Relaxed surfaces of Ir2Ge3Se3 (R-3)

Miller indices refer to the conventional cell with roughly a = 12.1 Å, c = 14.8 Å. A slab's termination, or an adsorbate's site, needn't be the most stable one. Unless it was free, the lattice is the bulk crystal's, which may come from another functional.

A (10-11) slab (24 Ge, 16 Ir and 24 Se atoms), relaxed in r2SCAN+rVV10 with the first 32 atoms held:
64
Lattice="8.5816 0 0 -0.0323 8.5815 0 0 0 30.2794" pbc="T T F"
Se 1.194 4.367 11.444
Se 8.522 1.274 11.495
Ge 7.07 4.362 11.519
Ge 8.483 7.351 11.673
Ir 6.353 6.506 12.338
Ir 2.118 2.204 12.389
Ir 6.386 2.239 12.373
Ir 2.038 6.519 12.401
Ge 4.238 3.061 13.078
Ge 2.787 0.077 13.236
Se 5.496 0.058 13.3
Se 4.187 5.565 13.257
Ge 7.222 2.912 14.503
Se 1.145 3.09 14.519
Se 7.275 5.62 14.522
Ge 1.198 5.799 14.538
Se 2.957 0.071 15.741
Ge 5.665 0.052 15.805
Se 4.233 3.145 15.784
Ge 4.182 5.649 15.963
Ir 6.382 2.192 16.64
Ir 2.067 2.204 16.703
Ir 2.035 6.471 16.668
Ir 6.302 6.506 16.652
Ge 8.519 1.359 17.368
Ge 1.35 4.349 17.522
Se 8.48 7.436 17.546
Se 7.226 4.343 17.597
Se 5.42 1.344 18.788
Ge 2.916 1.523 18.829
Ge 5.472 7.22 18.794
Se 2.968 7.398 18.835
Se 3.005 0.016 7.108
Se 4.263 3.143 7.28
Ge 5.518 8.579 7.437
Ge 4.231 5.535 7.7
Ir 2.162 2.124 8.148
Ir 6.346 2.121 8.148
Ir 2.155 6.486 8.21
Ir 6.314 6.485 8.2
Ge 8.548 1.331 8.691
Ge 1.384 4.306 8.851
Se 7.311 4.299 8.923
Se 8.527 7.415 8.961
Se 5.442 1.337 10.211
Ge 2.902 1.499 10.248
Ge 5.482 7.242 10.258
Se 2.958 7.387 10.27
Se 8.466 1.281 20.099
Se 1.126 4.412 20.057
Ge 7.008 4.439 20.052
Ge 8.418 7.365 20.385
Ir 6.317 2.285 20.949
Ir 6.263 6.533 20.927
Ir 2.076 2.218 20.99
Ir 1.967 6.519 21.055
Ge 4.177 3.195 21.358
Ge 2.912 0.082 21.599
Se 4.123 5.507 21.86
Se 5.372 0.098 22.022
Ge 7.486 3.403 22.67
Se 1.179 3.052 23.225
Se 7.196 5.699 23.216
Ge 1.272 5.825 23.299

A (0001) slab (36 Ge, 24 Ir and 36 Se atoms), relaxed in r2SCAN+rVV10:
96
Lattice="12.1133 0 0 -6.0566 10.4904 0 0 0 29.2691" pbc="T T F"
Se 0.835 5.135 7.24
Se 4.439 8.768 7.198
Se -1.89 7.346 7.341
Se 8.246 1.274 8.138
Se 3.036 2.712 8.112
Se 6.99 6.507 8.172
Ir 3.002 5.212 8.514
Ir 5.858 10.343 8.463
Ir 6.079 0.08 8.616
Ir -2.952 5.362 8.558
Ge -0.737 4.486 8.821
Ge 3.126 7.57 8.809
Ge -1.793 9.04 8.89
Ge 8.116 3.398 9.502
Ge 5.219 5.302 9.48
Ge 1.018 1.679 9.554
Ge 4.832 1.839 9.572
Ge 9.951 0.116 9.716
Ge 6.991 8.657 9.689
Ge 2.081 4.707 10.59
Ge -2.964 6.368 10.65
Ge 0.901 9.906 10.664
Ir 6.079 3.496 10.839
Ir 0.053 3.492 10.86
Ir -3.045 8.746 10.916
Ir 2.976 8.753 10.906
Se 2.939 0.759 11.077
Se 9.999 2.233 11.077
Se 5.211 7.545 11.099
Se -1.273 5.259 12.143
Se 2.128 6.721 12.127
Se 6.904 1.554 12.17
Se 3.975 3.745 12.173
Se 7.325 5.195 12.165
Se -0.873 8.974 12.171
Se 0.861 2.943 13.184
Se -3.945 8.282 13.211
Se 3.066 9.752 13.205
Ir 3.055 1.725 13.401
Ir 9.111 1.78 13.395
Ir -0.002 6.987 13.417
Ir 6.015 6.988 13.408
Ge 5.155 0.651 13.747
Ge 8.989 4.141 13.74
Ge 4.021 5.71 13.742
Ge -0.909 1.813 14.54
Ge 4.949 8.791 14.548
Ge -4.035 10.39 14.54
Ge 0.909 5.181 14.729
Ge -2.021 7.094 14.729
Ge 1.107 8.693 14.721
Ge 8.092 1.284 15.527
Ge 3.125 2.853 15.529
Ge 6.959 6.342 15.522
Ir 0.002 0.006 15.852
Ir 6.098 0.005 15.861
Ir 3.002 5.214 15.874
Ir 9.058 5.269 15.868
Se -0.861 4.051 16.085
Se 2.991 7.732 16.064
Se -2.111 9.202 16.058
Se 9.985 0.273 17.142
Se 1.273 1.734 17.126
Se 4.788 1.799 17.104
Se 8.138 3.248 17.096
Se 5.209 5.439 17.099
Se 6.93 8.51 17.098
Se 2.114 4.761 18.192
Se -2.939 6.235 18.192
Se 0.846 9.939 18.17
Ir -0.053 3.501 18.409
Ir 6.034 3.498 18.43
Ir -3.012 8.738 18.353
Ir 3.081 8.731 18.363
Ge 2.964 0.625 18.619
Ge 5.155 7.578 18.605
Ge 10.032 2.287 18.679
Ge 2.163 6.878 19.553
Ge -0.934 8.827 19.58
Ge 7.282 5.155 19.697
Ge -1.018 5.315 19.715
Ge 6.895 1.692 19.789
Ge 3.998 3.596 19.767
Ge 0.737 2.507 20.448
Ge -4.264 8.444 20.379
Ge 2.931 9.914 20.46
Ir 2.952 1.632 20.711
Ir 6.034 6.914 20.653
Ir 9.111 1.782 20.756
Ir 0.198 7.141 20.806
Se 5.123 0.487 21.097
Se 3.867 5.719 21.131
Se 9.078 4.282 21.157
Se -4.166 10.138 21.928
Se -0.835 1.859 22.029
Se 1.618 8.716 22.071

A (10-11) slab (24 Ge, 16 Ir and 24 Se atoms), relaxed in r2SCAN+rVV10 with the first 32 atoms held:
64
Lattice="8.5816 0 0 -0.0323 8.5815 0 0 0 30.292" pbc="T T F"
Ge 7.254 2.879 11.457
Se 1.177 3.058 11.472
Se 7.307 5.588 11.476
Ge 1.23 5.766 11.492
Se 2.989 0.039 12.695
Se 4.266 3.113 12.738
Ge 5.697 0.02 12.758
Ge 4.214 5.617 12.917
Ir 6.414 2.159 13.594
Ir 2.067 6.439 13.622
Ir 6.334 6.474 13.606
Ir 2.099 2.172 13.657
Ge 8.551 1.327 14.322
Ge 1.383 4.316 14.476
Se 8.512 7.404 14.5
Se 7.258 4.311 14.551
Se 5.452 1.312 15.741
Ge 5.504 7.187 15.747
Ge 2.948 1.491 15.783
Se 3 7.366 15.789
Se 8.522 1.274 17.03
Se 1.194 4.367 16.98
Ge 7.07 4.362 17.054
Ge 8.483 7.351 17.209
Ir 2.118 2.204 17.925
Ir 6.386 2.239 17.908
Ir 2.038 6.519 17.936
Ir 6.353 6.506 17.873
Ge 4.238 3.061 18.613
Ge 2.787 0.077 18.772
Se 5.496 0.058 18.835
Se 4.187 5.565 18.792
Se 5.559 1.446 7.015
Ge 5.64 7.265 7.005
Se 2.939 7.388 7.125
Ge 3.306 1.126 7.591
Se 1.131 4.389 8.267
Se 8.545 1.239 8.421
Ge 7.253 4.403 8.695
Ge 8.474 7.498 8.934
Ir 6.347 6.563 9.227
Ir 2.132 2.214 9.326
Ir 6.401 2.277 9.301
Ir 1.998 6.546 9.372
Ge 4.255 3.117 9.993
Ge 2.788 0.067 10.229
Se 5.489 0.074 10.222
Se 4.19 5.598 10.158
Ge 7.196 2.964 20.013
Se 1.135 3.109 20.009
Se 7.232 5.647 20.071
Ge 1.2 5.8 20.058
Se 4.236 3.161 21.324
Se 2.996 0.068 21.357
Ge 5.647 0.052 21.427
Ge 4.193 5.659 21.574
Ir 2 2.239 22.087
Ir 6.418 2.245 22.095
Ir 1.99 6.461 22.144
Ir 6.387 6.454 22.118
Ge 8.514 1.297 22.599
Ge 1.206 4.33 22.85
Se 8.482 7.479 22.993
Se 7.24 4.338 23.166

A (10-14) slab (36 Ge, 24 Ir and 36 Se atoms), relaxed in r2SCAN+rVV10:
96
Lattice="12.1133 0 0 0 14.845 0 0 0 27.4035" pbc="T T F"
Se 9.853 3.65 7.186
Se 0.565 1.194 8.024
Ge 8.225 4.848 8.429
Ir 11.991 3.639 8.528
Se 3.942 2.558 8.57
Ir 6.082 3.775 8.617
Se 9.081 0.978 9.115
Ge 11.296 5.697 9.363
Ge 2.034 4.106 9.581
Ge 9.186 8.505 9.696
Se 0.847 7.326 9.93
Ge 1.055 0.185 10.099
Ge 7.219 2.358 10.107
Se 7.363 9.954 10.107
Se 10.962 10.093 10.103
Ge 10.937 2.421 10.215
Ir 9.151 6.205 10.207
Ge 5.115 5.11 10.256
Ir 3.023 6.198 10.282
Se 5.114 12.392 10.327
Ir 9.006 13.719 10.344
Ir 3.074 13.782 10.311
Ge 4.024 1.085 10.593
Se 3.888 8.578 10.561
Se 9.127 3.923 11.232
Ge 9.193 11.527 11.288
Ge 6.868 13.918 11.298
Se 6.906 6.418 11.428
Se 2.121 2.607 11.706
Ir 6.046 1.27 11.921
Ir 0.057 8.704 11.93
Ir 6.055 8.721 11.947
Ge 2.177 9.764 11.925
Ir 12.08 1.263 11.962
Ge 10.068 14.831 12.094
Se 10.004 7.454 12.244
Se 5.217 3.553 12.511
Ge 5.125 10.88 12.497
Ge 2.964 13.367 12.596
Se 3.005 6.034 12.671
Se 8.171 1.481 13.218
Ge 8.077 9.084 13.172
Se 6.907 12.375 13.459
Ge 1.09 7.36 13.638
Ir 3.04 11.221 13.624
Se 1.285 0.02 13.701
Se 4.772 0.092 13.702
Ir 9.054 3.805 13.727
Ge 6.932 4.919 13.696
Ge 11.238 10.039 13.707
Ir 9.116 11.152 13.676
Ir 3.017 3.736 13.779
Ge 4.967 7.597 13.765
Se 11.263 2.582 13.945
Ge 10.093 5.874 14.232
Se 9.999 13.476 14.186
Se 3.052 8.923 14.733
Ge 3.093 1.59 14.808
Ge 0.932 4.077 14.906
Se 0.84 11.404 14.892
Se 8.166 7.503 15.159
Ge 8.102 0.126 15.31
Ir 6.09 13.694 15.441
Ge 3.88 5.193 15.478
Ir 0.002 6.236 15.457
Ir 6 6.253 15.474
Ir 0.01 13.688 15.482
Se 3.936 12.35 15.698
Se 11.264 8.539 15.976
Ge 11.302 1.039 16.105
Ge 8.977 3.431 16.116
Se 9.043 11.034 16.171
Se 2.169 6.379 16.842
Ge 2.033 13.872 16.811
Ir 2.982 1.175 17.093
Ir 9.163 1.238 17.059
Se 0.942 2.565 17.077
Ir 3.033 8.759 17.121
Ge 0.941 9.847 17.147
Ir 9.019 8.752 17.196
Ge 7.233 12.536 17.188
Se 7.208 4.864 17.301
Se 10.807 5.003 17.296
Ge 10.951 12.599 17.296
Ge 5.001 14.772 17.304
Se 5.21 7.631 17.473
Ge 8.984 6.452 17.707
Ge 4.023 10.851 17.823
Ge 6.874 9.26 18.041
Se 9.089 13.979 18.288
Ir 12.088 11.182 18.787
Se 2.114 12.399 18.833
Ir 6.179 11.318 18.876
Ge 9.945 10.11 18.974
Se 5.492 13.763 19.38
Se 8.317 11.307 20.217

A (31-42) slab (48 Ge, 32 Ir and 48 Se atoms), relaxed in r2SCAN+rVV10:
128
Lattice="8.5816 0 0 0.1292 27.1676 0 0 0 27.4838" pbc="T T F"
Se 4.356 8.292 7.231
Ir 2.36 8.114 8.531
Ir 6.353 8.121 8.521
Ge 2.979 12.159 8.975
Se 5.704 12.001 9.145
Se 8.648 16.415 9.071
Se 7.454 25.729 9.215
Ge 0.075 7.841 9.316
Se 3.265 15.247 9.327
Ge 4.352 3.044 9.377
Se 1.194 1.836 9.533
Se 4.347 0.546 9.729
Ge 1.416 19.79 9.714
Ir 2.216 4.036 9.826
Ir 6.431 4.086 9.84
Ge 3.046 6.292 9.81
Ir 2.166 17.499 9.828
Ir 6.551 17.575 9.841
Se 7.452 19.909 9.84
Ge 1.178 25.547 9.767
Se 5.561 6.406 9.913
Ge 5.592 15.423 9.873
Ge 7.367 23.118 9.919
Se 1.515 23.213 9.874
Ge 7.405 1.994 9.996
Se 0.028 5.239 10.139
Se 3.072 9.742 10.088
Ge 5.748 9.747 10.127
Ge 0.082 14.107 10.128
Ge 4.349 18.213 10.281
Ir 2.239 13.499 10.907
Ir 2.18 0.003 11.036
Ir 6.525 13.571 10.969
Ir 6.501 0.11 11.087
Se 0.06 8.385 11.791
Ge 4.485 22.203 11.949
Ge 1.475 17.572 12.036
Ge 2.899 3.934 12.052
Se 5.545 3.895 12.091
Se 4.341 13.008 12.141
Se 7.425 17.466 12.055
Ge 0.162 26.887 12.133
Se 1.355 20.8 12.206
Ir 6.642 23.088 12.249
Se 3.142 7.195 12.299
Ge 1.358 11.755 12.29
Ge 7.453 20.829 12.273
Ir 2.361 23.103 12.313
Ge 5.644 7.296 12.427
Ir 2.201 9.535 12.444
Ir 6.47 9.54 12.413
Ge 3.203 25.375 12.35
Se 4.424 19.588 12.468
Se 5.682 25.449 12.516
Ge 0.03 5.847 12.644
Se 7.453 11.82 12.556
Se 1.363 15.171 12.722
Se 3.048 1.556 12.773
Ge 7.242 15.037 12.776
Ge 5.716 1.509 12.852
Se 0.155 24.233 12.908
Ge 4.351 10.48 13.016
Ir 6.479 5.475 13.731
Ir 6.586 19.084 13.711
Ir 2.157 5.423 13.772
Ir 2.264 19.033 13.753
Ge 4.392 14.028 14.468
Se 0.007 0.275 14.575
Ge 3.027 22.999 14.631
Ge 1.501 9.471 14.707
Se 5.695 22.952 14.71
Se 7.38 9.337 14.762
Ge 0.131 18.661 14.84
Se 1.291 12.687 14.927
Se 4.319 4.92 15.016
Ir 6.542 14.973 15.04
Se 3.19 26.226 14.967
Ir 2.273 14.968 15.071
Ge 3.099 17.212 15.057
Ge 5.669 26.301 15.134
Ir 2.101 1.42 15.235
Ir 6.382 1.405 15.171
Ge 1.29 3.679 15.211
Ge 7.385 12.753 15.194
Se 5.601 17.312 15.184
Se 7.388 3.708 15.278
Se 4.402 11.499 15.343
Ge 7.268 6.936 15.447
Se 1.318 7.041 15.428
Se 3.198 20.613 15.392
Ge 5.844 20.574 15.432
Ge 0.129 24.788 15.351
Ge 4.259 2.304 15.535
Se 0.102 16.122 15.693
Ir 2.242 24.398 16.397
Ir 6.563 24.505 16.447
Ir 2.218 10.937 16.515
Ir 6.504 11.009 16.576
Ge 4.394 6.295 17.203
Se 0.134 19.269 17.345
Ge 0.08 10.401 17.356
Ge 2.995 14.76 17.357
Se 5.671 14.766 17.395
Ge 1.338 22.513 17.487
Se 7.228 1.295 17.61
Ge 1.376 1.39 17.565
Se 1.291 4.598 17.643
Ir 2.192 6.933 17.643
Ge 3.151 9.085 17.61
Se 3.182 18.102 17.571
Ir 2.312 20.422 17.644
Ir 6.577 7.009 17.656
Ge 5.697 18.216 17.674
Ir 6.527 20.472 17.658
Ge 7.694 26.128 17.717
Ge 7.327 4.718 17.77
Se 4.396 23.962 17.755
Se 7.55 22.672 17.951
Ge 4.391 21.463 18.107
Se 5.478 9.261 18.157
Ge 0.086 16.667 18.168
Se 3.039 12.507 18.339
Se 1.418 25.946 18.269
Se 0.095 8.093 18.413
Ge 5.764 12.348 18.509
Ir 2.39 16.387 18.962
Ir 6.383 16.393 18.953
Se 4.387 16.216 20.253

A (10-11) slab (48 Ge, 32 Ir and 48 Se atoms), relaxed in r2SCAN+rVV10:
128
Lattice="8.5816 0 0 0.0646 17.163 0 0 0 31.5302" pbc="T T F"
Ge 7.256 2.893 7.007
Se 1.411 3.001 6.994
Se 7.359 5.583 7.119
Ge 1.1 5.266 7.569
Se 4.377 7.396 8.227
Se 4.43 15.952 8.391
Se 1.223 8.671 8.469
Se 1.278 17.124 8.484
Ge 4.39 1.319 8.668
Ge 4.387 9.877 8.692
Ge 7.449 0.021 8.944
Ge 7.438 8.669 8.949
Ir 6.553 2.173 9.225
Ir 2.263 2.151 9.263
Ir 2.211 6.436 9.286
Ir 6.53 6.535 9.361
Ir 2.261 10.692 9.422
Ir 2.301 15.074 9.435
Ir 6.469 10.714 9.454
Ir 6.512 15.119 9.464
Ge 3.111 4.305 9.954
Ge 3.087 12.883 10.012
Se 5.587 4.343 10.142
Se 0.068 11.69 10.139
Ge 0.118 14.315 10.118
Se 0.065 3.072 10.2
Ge 0.06 5.805 10.217
Se 5.574 12.938 10.219
Ge 2.838 1.306 11.429
Se 3.08 7.375 11.428
Se 5.564 1.233 11.493
Ge 5.743 7.299 11.483
Se 5.606 9.822 11.538
Ge 2.946 9.899 11.499
Se 3.102 15.93 11.486
Ge 5.787 15.908 11.553
Ge 0.02 2.875 12.721
Se 3.129 4.301 12.697
Se 0.059 5.586 12.699
Ge 0.062 11.497 12.717
Se 0.092 14.166 12.68
Se 3.164 12.885 12.761
Ge 5.628 4.339 12.896
Ge 5.661 12.924 12.928
Ir 2.155 2.154 13.57
Ir 6.476 2.217 13.596
Ir 2.195 6.476 13.636
Ir 6.456 6.482 13.613
Ir 2.188 10.747 13.612
Ir 6.518 10.806 13.622
Ir 2.224 15.049 13.669
Ir 6.504 15.06 13.651
Ge 1.319 0.021 14.319
Ge 1.352 8.607 14.318
Se 7.402 0.041 14.511
Se 4.309 1.307 14.539
Ge 4.339 7.186 14.463
Se 7.433 8.618 14.501
Ge 4.375 15.742 14.502
Se 4.349 9.893 14.568
Se 1.319 3.124 15.716
Ge 7.206 3.051 15.733
Se 1.35 11.705 15.749
Ge 1.507 5.634 15.769
Se 7.393 5.555 15.781
Ge 7.236 11.626 15.761
Se 7.424 14.136 15.815
Ge 1.537 14.209 15.797
Se 1.276 0.055 17.019
Ge 4.368 1.518 17.028
Se 4.394 7.366 16.962
Se 1.31 8.642 17.03
Se 4.434 15.953 16.991
Ge 4.404 10.074 17.067
Ge 7.359 0.076 17.211
Ge 7.391 8.652 17.212
Ir 2.239 2.2 17.879
Ir 6.519 2.211 17.861
Ir 2.225 6.453 17.908
Ir 6.555 6.512 17.919
Ir 2.287 10.778 17.917
Ir 6.548 10.783 17.895
Ir 2.267 15.042 17.934
Ir 6.588 15.106 17.961
Ge 3.082 4.336 18.602
Ge 3.115 12.92 18.634
Se 5.579 4.374 18.77
Ge 0.1 5.763 18.813
Se 0.102 11.674 18.831
Se 5.614 12.959 18.833
Ge 0.142 14.385 18.809
Se 0.069 3.094 18.85
Se 5.641 1.33 20.044
Ge 2.956 1.352 19.978
Se 3.138 7.438 19.992
Ge 5.797 7.361 20.031
Ge 3 9.961 20.047
Se 3.179 16.026 20.037
Se 5.663 9.885 20.102
Ge 5.906 15.953 20.102
Se 3.169 4.321 21.312
Ge 0.101 11.455 21.313
Se 0.097 14.187 21.33
Ge 0.044 2.945 21.412
Se 0.093 5.569 21.391
Se 3.156 12.917 21.388
Ge 5.656 4.377 21.518
Ge 5.632 12.954 21.576
Ir 2.231 2.14 22.066
Ir 6.442 2.186 22.095
Ir 2.274 6.546 22.076
Ir 6.482 6.568 22.108
Ir 2.213 10.725 22.169
Ir 6.532 10.824 22.244
Ir 2.19 15.086 22.305
Ir 6.48 15.108 22.267
Ge 1.229 0.076 22.586
Ge 1.305 8.591 22.582
Ge 4.356 7.383 22.838
Ge 4.354 15.94 22.862
Se 7.466 0.136 23.046
Se 4.313 1.308 23.139
Se 7.52 8.589 23.061
Se 4.366 9.863 23.303
Ge 7.643 11.993 23.961
Se 1.384 11.677 24.411
Se 7.332 14.259 24.536
Ge 1.487 14.367 24.523
